Relaxed structures from a DFT study of a free-standing (210) film of 5 cation layers cut from brookite (Pbca) TiO2; indexed on a 9.2 × 5.4 × 5.1 Å cell, bare

They can include metastable forms, forms that only their symmetry keeps from distorting, and reference structures, such as a clean host or a free molecule. Many lattices were held, and may come from another functional. Learned potentials proposed many of the starting structures, and made any amorphous part.

A film (80 O and 40 Ti atoms), relaxed in r2SCAN+rVV10:
120
Lattice="5.1229 0 0 0 14.229 0 0 0 30.3" pbc="T T F"
O 2.83 0.768 6.987
O 1.725 4.248 7.045
O 4.844 7.882 6.987
O 0.825 11.362 7.045
O 4.203 3.344 7.572
O 3.47 10.458 7.572
O 2.4 6.819 7.738
O 0.151 13.933 7.738
Ti 4.287 1.436 7.814
Ti 3.387 8.551 7.813
Ti 3.14 4.989 7.869
Ti 4.534 12.104 7.868
O 4.943 5.622 8.406
O 2.73 12.737 8.405
Ti 1.86 0.215 8.48
O 0.953 1.973 8.546
Ti 0.707 3.827 8.526
Ti 0.692 7.329 8.479
O 1.598 9.087 8.546
Ti 1.844 10.941 8.525
O 3.486 1.17 9.37
O 2.377 4.499 9.424
O 4.188 8.285 9.369
O 0.174 11.613 9.423
O 4.938 3.748 10.426
O 2.736 10.863 10.426
O 1.602 0.007 10.477
O 0.949 7.121 10.477
Ti 3.347 4.379 11.198
O 3.525 6.255 11.2
Ti 4.327 11.493 11.198
O 4.149 13.369 11.199
Ti 3.209 0.859 11.257
Ti 4.465 7.973 11.257
O 2.382 2.608 11.409
O 0.169 9.723 11.408
O 4.909 1.449 11.918
O 2.766 8.564 11.917
Ti 0.707 3.14 12.111
O 1.617 4.901 12.111
Ti 1.843 6.735 12.109
Ti 1.845 10.254 12.11
O 0.934 12.015 12.11
Ti 0.708 13.849 12.109
O 4.19 4.067 12.837
O 3.484 11.181 12.837
O 2.351 0.288 12.888
O 0.201 7.403 12.888
O 2.752 6.695 13.921
O 4.923 13.81 13.921
O 0.945 2.923 13.986
O 1.606 10.038 13.986
Ti 3.289 0.238 14.637
Ti 4.386 7.352 14.637
O 3.507 2.081 14.692
Ti 4.436 3.827 14.717
O 4.168 9.195 14.692
Ti 3.238 10.941 14.717
O 0.19 5.539 14.897
O 2.361 12.653 14.897
O 2.751 4.383 15.404
O 4.923 11.498 15.403
O 1.606 0.727 15.608
Ti 1.875 6.096 15.583
O 0.945 7.842 15.607
Ti 0.677 13.21 15.583
Ti 1.824 2.571 15.664
Ti 0.727 9.686 15.663
O 3.507 6.999 16.314
O 4.168 14.113 16.314
O 0.19 3.226 16.379
O 2.361 10.34 16.379
O 2.762 2.518 17.412
O 4.912 9.632 17.412
O 1.629 5.854 17.463
O 0.922 12.968 17.463
Ti 4.405 3.187 18.191
O 4.18 5.021 18.189
Ti 3.268 6.781 18.189
Ti 3.27 10.301 18.191
O 3.495 12.135 18.188
Ti 4.406 13.896 18.189
O 0.205 1.357 18.382
O 2.347 8.472 18.383
O 2.731 0.198 18.892
O 4.944 7.312 18.892
Ti 1.904 1.946 19.043
Ti 0.647 9.06 19.042
O 0.963 3.666 19.101
Ti 0.787 5.54 19.102
O 1.588 10.78 19.101
Ti 1.765 12.655 19.102
O 3.511 2.8 19.823
O 4.164 9.916 19.822
O 2.377 6.172 19.874
O 0.174 13.287 19.873
O 1.627 1.638 20.931
O 4.939 5.423 20.876
O 0.924 8.752 20.931
O 2.735 12.537 20.876
O 4.16 0.836 21.753
Ti 3.253 2.593 21.821
Ti 3.269 6.097 21.775
O 3.514 7.95 21.752
Ti 4.421 9.708 21.82
Ti 4.405 13.211 21.775
O 2.383 4.3 21.896
O 0.169 11.415 21.895
Ti 0.579 4.933 22.431
Ti 1.973 12.047 22.431
Ti 0.826 1.371 22.487
Ti 1.725 8.486 22.486
O 4.962 3.104 22.563
O 2.712 10.218 22.562
O 1.643 6.579 22.728
O 0.909 13.693 22.728
O 2.283 2.04 23.313
O 4.288 5.676 23.255
O 0.268 9.154 23.313
O 3.387 12.789 23.255
